Relaxed structures: Ba2ScSbO6

In Ba2ScSbO6, every Sc atom was replaced by Ga or Y. Each began in the structure of Ba2ScSbO6, and the atoms and the lattice relaxed within its symmetry.

Ba2ScSbO6 (Fm-3m), relaxed in LDA (GPAW):
{"group": "Fm-3m", "cell": {"a": 8.105}, "sites": [["Ba", "8c", 0.25, 0.25, 0.25], ["O", "24e", 0, 0, 0.2561], ["Sb", "4b", 0, 0, 0.5], ["Sc", "4a", 0, 0, 0]]}

Ba2ScSbO6 (Fm-3m), relaxed in TPSS (VASP):
{"group": "Fm-3m", "cell": {"a": 8.246}, "sites": [["Ba", "8c", 0.25, 0.25, 0.25], ["O", "24e", 0, 0, 0.2564], ["Sb", "4b", 0, 0, 0.5], ["Sc", "4a", 0, 0, 0]]}

Ba2ScSbO6 (Fm-3m), relaxed in B3PW91 (VASP):
{"group": "Fm-3m", "cell": {"a": 8.228}, "sites": [["Ba", "8c", 0.25, 0.25, 0.25], ["O", "24e", 0, 0, 0.2571], ["Sb", "4b", 0, 0, 0.5], ["Sc", "4a", 0, 0, 0]]}

Ba2ScSbO6 (Fm-3m), relaxed in WC (SIESTA):
{"group": "Fm-3m", "cell": {"a": 8.228}, "sites": [["Ba", "8c", 0.25, 0.25, 0.25], ["O", "24e", 0, 0, 0.2537], ["Sb", "4b", 0, 0, 0.5], ["Sc", "4a", 0, 0, 0]]}

Ba2GaSbO6 (Fm-3m), relaxed in LDA (GPAW):
{"group": "Fm-3m", "cell": {"a": 7.979}, "sites": [["Ba", "8c", 0.25, 0.25, 0.25], ["Ga", "4a", 0, 0, 0], ["O", "24e", 0, 0, 0.252], ["Sb", "4b", 0, 0, 0.5]]}

Ba2GaSbO6 (Fm-3m), relaxed in TPSS (VASP):
{"group": "Fm-3m", "cell": {"a": 8.089}, "sites": [["Ba", "8c", 0.25, 0.25, 0.25], ["Ga", "4a", 0, 0, 0], ["O", "24e", 0, 0, 0.2509], ["Sb", "4b", 0, 0, 0.5]]}

Ba2GaSbO6 (Fm-3m), relaxed in B3PW91 (VASP):
{"group": "Fm-3m", "cell": {"a": 8.071}, "sites": [["Ba", "8c", 0.25, 0.25, 0.25], ["Ga", "4a", 0, 0, 0], ["O", "24e", 0, 0, 0.2517], ["Sb", "4b", 0, 0, 0.5]]}

Ba2GaSbO6 (Fm-3m), relaxed in WC (SIESTA):
{"group": "Fm-3m", "cell": {"a": 8.107}, "sites": [["Ba", "8c", 0.25, 0.25, 0.25], ["Ga", "4a", 0, 0, 0], ["O", "24e", 0, 0, 0.249], ["Sb", "4b", 0, 0, 0.5]]}

Ba2YSbO6 (Fm-3m), relaxed in LDA (GPAW):
{"group": "Fm-3m", "cell": {"a": 8.309}, "sites": [["Ba", "8c", 0.25, 0.25, 0.25], ["O", "24e", 0, 0, 0.2629], ["Sb", "4b", 0, 0, 0.5], ["Y", "4a", 0, 0, 0]]}

Ba2YSbO6 (Fm-3m), relaxed in TPSS (VASP):
{"group": "Fm-3m", "cell": {"a": 8.455}, "sites": [["Ba", "8c", 0.25, 0.25, 0.25], ["O", "24e", 0, 0, 0.263], ["Sb", "4b", 0, 0, 0.5], ["Y", "4a", 0, 0, 0]]}

Ba2YSbO6 (Fm-3m), relaxed in B3PW91 (VASP):
{"group": "Fm-3m", "cell": {"a": 8.434}, "sites": [["Ba", "8c", 0.25, 0.25, 0.25], ["O", "24e", 0, 0, 0.2636], ["Sb", "4b", 0, 0, 0.5], ["Y", "4a", 0, 0, 0]]}

Ba2YSbO6 (Fm-3m), relaxed in WC (SIESTA):
{"group": "Fm-3m", "cell": {"a": 8.438}, "sites": [["Ba", "8c", 0.25, 0.25, 0.25], ["O", "24e", 0, 0, 0.2606], ["Sb", "4b", 0, 0, 0.5], ["Y", "4a", 0, 0, 0]]}

Ba2YSbO6 (Fm-3m), held on the lattice of Ba2ScSbO6, relaxed in r2SCAN (VASP):
{"group": "Fm-3m", "cell": {"a": 8.228}, "sites": [["Ba", "8c", 0.25, 0.25, 0.25], ["O", "24e", 0, 0, 0.2627], ["Sb", "4b", 0, 0, 0.5], ["Y", "4a", 0, 0, 0]]}

Ba2YSbO6 (Fm-3m), held on the lattice of Ba2ScSbO6, relaxed in PBEsol (VASP):
{"group": "Fm-3m", "cell": {"a": 8.192}, "sites": [["Ba", "8c", 0.25, 0.25, 0.25], ["O", "24e", 0, 0, 0.2613], ["Sb", "4b", 0, 0, 0.5], ["Y", "4a", 0, 0, 0]]}

Ba2YSbO6 (Fm-3m), held on the lattice of Ba2ScSbO6, relaxed in LDA (GPAW):
{"group": "Fm-3m", "cell": {"a": 8.105}, "sites": [["Ba", "8c", 0.25, 0.25, 0.25], ["O", "24e", 0, 0, 0.2619], ["Sb", "4b", 0, 0, 0.5], ["Y", "4a", 0, 0, 0]]}

Ba2YSbO6 (Fm-3m), held on the lattice of Ba2ScSbO6, relaxed in TPSS (VASP):
{"group": "Fm-3m", "cell": {"a": 8.246}, "sites": [["Ba", "8c", 0.25, 0.25, 0.25], ["O", "24e", 0, 0, 0.2619], ["Sb", "4b", 0, 0, 0.5], ["Y", "4a", 0, 0, 0]]}

Ba2YSbO6 (Fm-3m), held on the lattice of Ba2ScSbO6, relaxed in B3PW91 (VASP):
{"group": "Fm-3m", "cell": {"a": 8.228}, "sites": [["Ba", "8c", 0.25, 0.25, 0.25], ["O", "24e", 0, 0, 0.2624], ["Sb", "4b", 0, 0, 0.5], ["Y", "4a", 0, 0, 0]]}

Ba2YSbO6 (Fm-3m), held on the lattice of Ba2ScSbO6, relaxed in HSE06 (VASP):
{"group": "Fm-3m", "cell": {"a": 8.209}, "sites": [["Ba", "8c", 0.25, 0.25, 0.25], ["O", "24e", 0, 0, 0.2625], ["Sb", "4b", 0, 0, 0.5], ["Y", "4a", 0, 0, 0]]}

Ba2YSbO6 (Fm-3m), held on the lattice of Ba2ScSbO6, relaxed in WC (SIESTA):
{"group": "Fm-3m", "cell": {"a": 8.228}, "sites": [["Ba", "8c", 0.25, 0.25, 0.25], ["O", "24e", 0, 0, 0.2599], ["Sb", "4b", 0, 0, 0.5], ["Y", "4a", 0, 0, 0]]}
